Relaxed point defects in Sc2InN (P63/mmc)

Each is one defect in a periodic cell, named by the atoms that it adds and removes. Nearby atoms may have rearranged, and its site needn't be the most stable one. Unless it was free, the lattice is the bulk crystal's, which may come from another functional.

O in place of one N atom (In18N17OSc36), relaxed in r2SCAN:
72
Lattice="-9.8013 0 0 4.9006 -8.4881 0 0 0 14.8375" pbc="T T T"
N -3.271 -5.665 0
N 3.271 -5.665 0
N -4.901 -2.829 0.002
N -1.63 -2.823 0
N 1.63 -2.823 0
N -6.541 0 0
N -3.26 0 0
O 0 0 0
Sc -3.249 -7.534 1.204
Sc 0 -7.541 1.195
Sc 3.249 -7.534 1.204
Sc -4.901 -4.719 1.199
Sc -1.63 -4.718 1.195
Sc 1.63 -4.718 1.195
Sc -6.537 -1.885 1.199
Sc -3.264 -1.885 1.199
Sc 0 -1.908 1.204
In -4.901 -6.608 3.703
In -1.636 -6.603 3.708
In 1.636 -6.603 3.708
In -6.535 -3.773 3.708
In -3.266 -3.773 3.708
In 0 -3.77 3.708
In -8.173 -0.94 3.703
In -4.901 -0.942 3.708
In -1.628 -0.94 3.703
Sc -3.267 -7.545 6.22
Sc 0 -7.545 6.22
Sc 3.267 -7.545 6.22
Sc -4.901 -4.715 6.218
Sc -1.633 -4.716 6.22
Sc 1.633 -4.716 6.22
Sc -6.534 -1.886 6.218
Sc -3.267 -1.886 6.218
Sc 0 -1.886 6.22
N -3.267 -5.659 7.419
N 0 -5.659 7.419
N 3.267 -5.659 7.419
N -4.901 -2.829 7.418
N -1.633 -2.829 7.419
N 1.633 -2.829 7.419
N -6.534 0 7.419
N -3.267 0 7.419
N 0 0 7.419
Sc -4.901 -6.602 8.617
Sc -1.633 -6.602 8.619
Sc 1.633 -6.602 8.619
Sc -6.534 -3.772 8.617
Sc -3.267 -3.772 8.617
Sc 0 -3.773 8.619
Sc -8.168 -0.943 8.617
Sc -4.901 -0.943 8.617
Sc -1.634 -0.943 8.617
In -3.272 -7.548 11.134
In 0 -7.546 11.13
In 3.272 -7.548 11.134
In -4.901 -4.718 11.13
In -1.634 -4.715 11.13
In 1.634 -4.715 11.13
In -6.536 -1.885 11.13
In -3.265 -1.885 11.13
In 0 -1.88 11.134
Sc -4.901 -6.58 13.634
Sc -1.636 -6.604 13.638
Sc 1.636 -6.604 13.638
Sc -6.531 -3.77 13.642
Sc -3.271 -3.77 13.642
Sc 0 -3.769 13.638
Sc -8.149 -0.954 13.634
Sc -1.652 -0.954 13.634
Sc -4.901 -0.947 13.642
N 0 -5.659 14.836

One In vacancy (In17N18Sc36, net moment 0.9 μB), relaxed in r2SCAN:
71
Lattice="-9.8013 0 0 4.9006 -8.4881 0 0 0 14.8375" pbc="T T T"
N -1.639 -8.485 0.01
N 1.639 -8.485 0.01
N -3.259 -5.654 0.009
N 0 -5.661 -0.001
N 3.259 -5.654 0.009
N -8.166 -2.829 -0.001
N -4.901 -2.836 0.01
N -1.635 -2.829 -0.001
N 0 -0.009 0.009
Sc -3.254 -7.552 1.205
Sc 3.254 -7.552 1.205
Sc 0 -7.542 1.204
Sc -4.901 -4.701 1.205
Sc -1.632 -4.715 1.201
Sc 1.632 -4.715 1.201
Sc -6.537 -1.888 1.204
Sc -3.265 -1.888 1.204
Sc 0 -1.887 1.201
In -1.651 -6.588 3.709
In 1.651 -6.588 3.709
In -6.538 -3.794 3.709
In -3.264 -3.794 3.709
In 0 -3.773 3.709
In -8.188 -0.935 3.709
In -4.901 -0.943 3.709
In -1.613 -0.935 3.709
Sc -3.254 -7.552 6.213
Sc 3.254 -7.552 6.213
Sc 0 -7.542 6.215
Sc -4.901 -4.701 6.213
Sc -1.632 -4.715 6.218
Sc 1.632 -4.715 6.218
Sc -6.537 -1.888 6.215
Sc -3.265 -1.888 6.215
Sc 0 -1.887 6.218
N -1.639 -8.485 7.409
N 1.639 -8.485 7.409
N -3.259 -5.654 7.41
N 0 -5.661 7.419
N 3.259 -5.654 7.41
N -8.166 -2.829 7.419
N -4.901 -2.836 7.409
N -1.635 -2.829 7.419
N 0 -0.009 7.41
Sc -4.901 -6.602 8.591
Sc -1.634 -6.599 8.614
Sc 1.634 -6.599 8.614
Sc -6.536 -3.774 8.614
Sc -3.265 -3.774 8.614
Sc 0 -3.773 8.612
Sc -8.17 -0.944 8.614
Sc -4.901 -0.943 8.608
Sc -1.631 -0.944 8.614
In 0 -7.552 11.128
In -3.274 -7.541 11.128
In 3.274 -7.541 11.128
In -4.901 -4.723 11.128
In -1.629 -4.713 11.128
In 1.629 -4.713 11.128
In -6.528 -1.883 11.128
In -3.273 -1.883 11.128
In 0 -1.892 11.128
Sc -1.634 -6.599 13.642
Sc 1.634 -6.599 13.642
Sc -6.536 -3.774 13.642
Sc -3.265 -3.774 13.642
Sc 0 -3.773 13.644
Sc -8.17 -0.944 13.642
Sc -4.901 -0.943 13.648
Sc -1.631 -0.944 13.642
Sc -4.901 -6.602 13.665
